Relaxed structures from a DFT study of the reaction O-H* + O-SiH2Cl* → (O)2SiH2* + HCl (later ligand exchange; following O-H* + SiH2Cl2 → O-SiH2Cl* + HCl; the grafted Si is bonded to one O of the surface) on amorphous InGaZnO4 with 6.9 OH per nm²

They can include metastable forms and reference structures, such as a clean host or a free molecule. Learned potentials proposed many of the starting structures, and made any amorphous part.

A slab (ClGa12H15In12O55SiZn12), relaxed in r2SCAN+rVV10 with the first 49 atoms held:
108
Lattice="10.829 0 0 0.3179 10.7511 0 0 0 27.5" pbc="T T F"
H 6.159 1.301 6.038
H 9.985 6.903 6
O 6.706 1.677 6.732
H 1.831 8.44 6.737
O 10.09 6.826 6.95
O 8.868 9.608 7.05
H 6.772 5.285 7.134
O 2.513 8.651 7.381
H 3.297 10.146 7.561
Zn 3.717 7.121 7.902
Zn 6.086 3.032 8.03
O 6.423 4.947 7.963
O 2.601 5.678 8.016
In 7.698 0.346 8.124
Zn 0.766 6.134 8.088
Ga 9.493 8.29 8.071
O 3.888 10.652 8.162
O 5.386 7.717 8.442
O 4.489 2.702 9.114
O 0.259 7.92 9.051
O 1.716 3.176 9.243
Zn 1.709 9.127 9.236
Ga 4.83 9.322 9.173
O 7.258 2.042 9.269
In 2.622 1.39 9.402
H 9.552 5.044 9.396
O 10.501 5.272 9.447
O 6.345 10.305 9.376
O 8.415 7.617 9.45
In 3.377 4.463 9.578
In 6.727 6.307 9.645
O 9.246 10.389 9.787
O 0.994 0.127 9.881
O 3.435 8.629 10.243
In 5.629 1.426 10.6
O 8.09 4.944 10.619
O 4.987 5.459 10.582
Ga 10.218 0.599 10.681
O 9.913 2.411 10.734
Zn 8.079 2.971 10.749
In 10.23 7.105 10.838
In 7.68 9.351 10.783
In 0.573 3.853 10.89
O 3.678 0.929 11.12
O 2.184 5.177 11.183
Zn 4.381 7.154 11.381
O 6.287 7.765 11.385
O 6.467 2.804 11.964
Zn 2.419 8.977 11.968
O 0.562 8.507 11.882
O 6.591 0.078 11.97
O 1.538 2.36 12.118
O 10.399 5.539 12.212
Zn 5.67 4.572 12.293
Ga 8.679 4.978 12.435
O 9.964 0.345 12.524
O 8.764 8.319 12.459
Ga 2.894 1.189 12.863
O 3.298 7.315 12.902
Ga 7.109 7.54 13.071
Ga 10.28 9.34 13.088
O 8.909 3.301 13.197
O 7.185 5.715 13.219
In 2.306 5.427 13.282
O 3.048 10.106 13.325
In 10.758 2.181 13.453
In 6.543 1.267 13.595
O 4.259 4.602 13.659
O 4.457 1.653 13.857
O 6.001 8.463 14.186
Zn 4.092 8.604 14.157
O 1.634 1.337 14.456
O 0.968 4.063 14.531
Ga 4.727 3.234 14.763
O 1.324 6.595 14.833
O 10.803 9.617 14.835
O 6.6 2.95 15.018
Ga 8.402 3.361 15.001
O 7.426 0.035 15.056
Zn 1.899 10.297 15.195
H 1.866 7.268 15.297
O 9.729 2.112 15.44
O 9.114 4.951 15.54
O 8.331 7.959 15.601
Ga 6.972 9.206 15.573
Zn 9.223 0.308 15.728
O 2.914 8.69 15.741
Ga 0.218 5.352 15.754
In 1.523 2.561 16.103
O 3.623 3.117 16.255
Zn 10.283 8.439 16.274
Ga 8.512 6.388 16.532
H 3.439 8.8 16.544
H 4.865 6.51 16.759
O 1.42 0.673 17.016
H 3.889 3.628 17.037
O 10.318 6.681 16.963
O 5.821 9.202 16.978
O 0.937 4.267 17.183
O 9.991 10.076 17.365
H 0.636 0.425 17.526
H 5.832 10.012 17.495
O 7.216 6.033 17.714
H 0.515 4.341 18.042
Si 5.663 6.301 17.991
H 9.359 10.017 18.085
Cl 4.873 4.527 18.803
H 5.405 7.292 19.047

A slab (ClGa12H15In12O55SiZn12), relaxed in r2SCAN+rVV10 with the first 49 atoms held:
108
Lattice="10.829 0 0 0.3179 10.7511 0 0 0 27.5" pbc="T T F"
H 6.159 1.301 6.038
H 9.985 6.903 6
O 6.706 1.677 6.732
H 1.831 8.44 6.737
O 10.09 6.826 6.95
O 8.868 9.608 7.05
H 6.772 5.285 7.134
O 2.513 8.651 7.381
H 3.297 10.146 7.561
Zn 3.717 7.121 7.902
Zn 6.086 3.032 8.03
O 6.423 4.947 7.963
O 2.601 5.678 8.016
In 7.698 0.346 8.124
Zn 0.766 6.134 8.088
Ga 9.493 8.29 8.071
O 3.888 10.652 8.162
O 5.386 7.717 8.442
O 4.489 2.702 9.114
O 0.259 7.92 9.051
O 1.716 3.176 9.243
Zn 1.709 9.127 9.236
Ga 4.83 9.322 9.173
O 7.258 2.042 9.269
In 2.622 1.39 9.402
H 9.552 5.044 9.396
O 10.501 5.272 9.447
O 6.345 10.305 9.376
O 8.415 7.617 9.45
In 3.377 4.463 9.578
In 6.727 6.307 9.645
O 9.246 10.389 9.787
O 0.994 0.127 9.881
O 3.435 8.629 10.243
In 5.629 1.426 10.6
O 8.09 4.944 10.619
O 4.987 5.459 10.582
Ga 10.218 0.599 10.681
O 9.913 2.411 10.734
Zn 8.079 2.971 10.749
In 10.23 7.105 10.838
In 7.68 9.351 10.783
In 0.573 3.853 10.89
O 3.678 0.929 11.12
O 2.184 5.177 11.183
Zn 4.381 7.154 11.381
O 6.287 7.765 11.385
O 6.467 2.804 11.964
Zn 2.419 8.977 11.968
O 0.557 8.51 11.885
O 6.591 0.08 11.969
O 1.538 2.359 12.116
O 10.398 5.54 12.21
Zn 5.67 4.568 12.287
Ga 8.677 4.983 12.434
O 9.961 0.343 12.524
O 8.757 8.313 12.478
Ga 2.895 1.187 12.867
O 3.31 7.319 12.906
Ga 7.091 7.538 13.067
Ga 10.275 9.34 13.095
O 8.909 3.312 13.205
O 7.181 5.715 13.216
In 2.313 5.428 13.274
O 3.056 10.104 13.32
In 10.75 2.182 13.443
In 6.543 1.259 13.603
O 4.248 4.576 13.631
O 4.455 1.643 13.884
O 6.019 8.46 14.203
Zn 4.101 8.613 14.169
O 1.616 1.322 14.447
O 0.966 4.063 14.522
Ga 4.728 3.239 14.768
O 1.338 6.595 14.812
O 10.774 9.603 14.85
O 7.437 0.009 15.043
O 6.605 2.947 15.022
Ga 8.405 3.384 15.009
Zn 1.881 10.288 15.195
H 1.868 7.282 15.274
O 9.731 2.126 15.445
O 9.121 4.978 15.552
Ga 6.919 9.224 15.631
Zn 9.214 0.32 15.73
Ga 0.237 5.366 15.738
O 2.89 8.691 15.729
O 8.252 7.985 15.895
In 1.498 2.551 16.089
O 3.611 3.142 16.273
Zn 10.251 8.468 16.334
Cl 4.848 6.097 16.518
H 3.427 8.8 16.526
Ga 8.563 6.354 16.664
H 3.656 3.966 16.777
O 5.654 9.448 16.912
O 1.414 0.675 17.015
O 10.381 6.69 16.971
O 0.978 4.281 17.172
H 5.582 10.365 17.194
O 10.01 10.131 17.393
H 0.627 0.428 17.522
H 0.537 4.355 18.023
O 7.478 5.777 17.977
H 9.356 10.079 18.095
Si 5.922 5.937 18.307
H 5.397 4.715 18.956
H 5.592 7.148 19.081

A slab (Ga12H14In12O55SiZn12), relaxed in r2SCAN+rVV10 with the first 49 atoms held:
106
Lattice="10.829 0 0 0.3179 10.7511 0 0 0 27.5" pbc="T T F"
H 6.159 1.301 6.038
H 9.985 6.903 6
O 6.706 1.677 6.732
H 1.832 8.44 6.737
O 10.09 6.826 6.95
O 8.868 9.608 7.05
H 6.772 5.285 7.134
O 2.513 8.651 7.381
H 3.297 10.146 7.561
Zn 3.717 7.121 7.902
Zn 6.086 3.032 8.03
O 6.423 4.947 7.963
O 2.601 5.678 8.016
In 7.698 0.346 8.124
Zn 0.766 6.134 8.088
Ga 9.493 8.29 8.071
O 3.888 10.652 8.162
O 5.386 7.717 8.442
O 4.489 2.702 9.114
O 0.259 7.92 9.051
O 1.716 3.176 9.243
Zn 1.709 9.127 9.236
Ga 4.83 9.322 9.173
O 7.258 2.042 9.269
In 2.622 1.39 9.402
H 9.552 5.044 9.396
O 10.501 5.272 9.447
O 8.415 7.617 9.45
O 6.345 10.305 9.376
In 3.377 4.463 9.578
In 6.727 6.307 9.645
O 9.246 10.39 9.787
O 0.994 0.127 9.881
O 3.435 8.628 10.243
In 5.629 1.426 10.6
O 8.09 4.944 10.619
O 4.987 5.459 10.582
Ga 10.218 0.599 10.681
O 9.913 2.411 10.734
Zn 8.079 2.971 10.749
In 10.23 7.105 10.838
In 7.68 9.351 10.783
In 0.573 3.853 10.89
O 3.678 0.929 11.12
O 2.184 5.177 11.183
Zn 4.381 7.154 11.381
O 6.286 7.765 11.385
O 6.467 2.804 11.964
Zn 2.419 8.978 11.968
O 0.572 8.5 11.88
O 6.58 0.075 11.97
O 1.539 2.359 12.115
O 10.398 5.534 12.213
Zn 5.676 4.58 12.291
Ga 8.675 4.977 12.433
O 8.778 8.323 12.401
O 9.964 0.344 12.519
Ga 2.889 1.192 12.86
O 3.294 7.317 12.902
Ga 7.145 7.553 13.112
Ga 10.275 9.336 13.067
O 8.904 3.292 13.186
O 7.181 5.716 13.214
In 2.299 5.432 13.273
O 3.038 10.11 13.329
In 10.751 2.176 13.437
In 6.515 1.254 13.595
O 4.254 4.609 13.656
O 4.434 1.653 13.882
Zn 4.083 8.612 14.149
O 5.981 8.503 14.192
O 1.633 1.346 14.455
O 0.95 4.061 14.524
Ga 4.716 3.243 14.762
O 1.309 6.585 14.823
O 10.808 9.633 14.809
O 7.428 0.033 15.043
O 6.583 2.932 15.011
Ga 8.384 3.324 14.984
O 8.387 7.855 15.198
Zn 1.88 10.305 15.175
H 1.843 7.285 15.26
O 9.733 2.101 15.433
O 9.1 4.893 15.545
Ga 7.085 9.159 15.525
Zn 9.223 0.31 15.739
Ga 0.189 5.346 15.735
O 2.862 8.676 15.714
In 1.484 2.568 16.093
Zn 10.288 8.405 16.175
O 3.598 3.2 16.269
Ga 8.452 6.404 16.361
H 3.265 8.666 16.588
H 3.669 3.972 16.843
O 10.243 6.683 16.901
O 1.364 0.678 16.998
O 0.944 4.293 17.184
O 6.442 8.949 17.201
O 9.841 9.967 17.319
O 7.023 6.302 17.427
H 4.649 7.146 17.464
H 0.629 0.445 17.58
Si 6.042 7.524 17.876
H 9.111 9.866 17.937
H 0.461 4.337 18.015
H 6.075 7.679 19.35

A slab (Ga12H14In12O55SiZn12), relaxed in r2SCAN+rVV10 with the first 49 atoms held:
106
Lattice="10.829 0 0 0.3179 10.7511 0 0 0 27.5" pbc="T T F"
H 6.159 1.301 6.038
H 9.985 6.903 6
O 6.706 1.677 6.732
H 1.831 8.44 6.737
O 10.09 6.826 6.95
O 8.868 9.608 7.05
H 6.772 5.285 7.134
O 2.513 8.651 7.381
H 3.297 10.146 7.561
Zn 3.717 7.121 7.902
Zn 6.086 3.032 8.03
O 6.423 4.947 7.963
O 2.601 5.678 8.016
In 7.698 0.346 8.124
Zn 0.766 6.134 8.088
Ga 9.493 8.29 8.071
O 3.888 10.652 8.162
O 5.386 7.717 8.442
O 4.489 2.702 9.114
O 0.259 7.92 9.051
O 1.716 3.176 9.243
Zn 1.709 9.127 9.236
Ga 4.83 9.322 9.173
O 7.258 2.042 9.269
In 2.622 1.39 9.402
H 9.552 5.044 9.396
O 10.501 5.272 9.447
O 6.345 10.305 9.376
O 8.415 7.617 9.45
In 3.377 4.463 9.578
In 6.727 6.307 9.645
O 9.246 10.389 9.787
O 0.994 0.127 9.881
O 3.435 8.629 10.243
In 5.629 1.426 10.6
O 8.09 4.944 10.619
O 4.987 5.459 10.582
Ga 10.218 0.599 10.681
O 9.913 2.411 10.734
Zn 8.079 2.971 10.749
In 10.23 7.105 10.838
In 7.68 9.351 10.783
In 0.573 3.853 10.89
O 3.678 0.929 11.12
O 2.184 5.177 11.183
Zn 4.381 7.154 11.381
O 6.287 7.765 11.385
O 6.467 2.804 11.964
Zn 2.419 8.977 11.968
O 0.572 8.499 11.881
O 6.579 0.075 11.97
O 1.538 2.359 12.116
O 10.398 5.535 12.215
Zn 5.675 4.581 12.29
Ga 8.675 4.977 12.434
O 8.779 8.325 12.399
O 9.965 0.344 12.519
Ga 2.889 1.193 12.859
O 3.293 7.317 12.903
Ga 7.148 7.554 13.115
Ga 10.275 9.336 13.067
O 8.903 3.29 13.183
O 7.18 5.716 13.214
In 2.298 5.432 13.273
O 3.035 10.111 13.329
In 10.751 2.175 13.437
In 6.514 1.255 13.593
O 4.255 4.611 13.656
O 4.433 1.652 13.883
Zn 4.082 8.614 14.147
O 5.979 8.506 14.19
O 1.634 1.348 14.457
O 0.95 4.063 14.523
Ga 4.716 3.244 14.759
O 1.309 6.586 14.824
O 10.808 9.633 14.809
O 7.432 0.034 15.037
O 6.582 2.932 15.012
Ga 8.382 3.322 14.981
O 8.381 7.851 15.181
Zn 1.878 10.306 15.173
H 1.843 7.286 15.263
O 9.733 2.103 15.433
O 9.099 4.893 15.536
Ga 7.087 9.162 15.519
Zn 9.224 0.314 15.743
Ga 0.186 5.348 15.733
O 2.864 8.679 15.716
In 1.488 2.574 16.091
Zn 10.28 8.404 16.17
O 3.601 3.201 16.269
Ga 8.445 6.401 16.347
H 3.267 8.671 16.59
H 3.679 3.968 16.848
O 10.233 6.683 16.896
O 1.362 0.685 16.998
O 0.943 4.298 17.183
O 6.456 8.953 17.201
O 9.808 9.955 17.316
O 7.01 6.299 17.407
H 4.648 7.17 17.508
H 0.649 0.458 17.606
Si 6.054 7.531 17.882
H 9.061 9.85 17.914
H 0.464 4.344 18.015
H 6.13 7.685 19.356
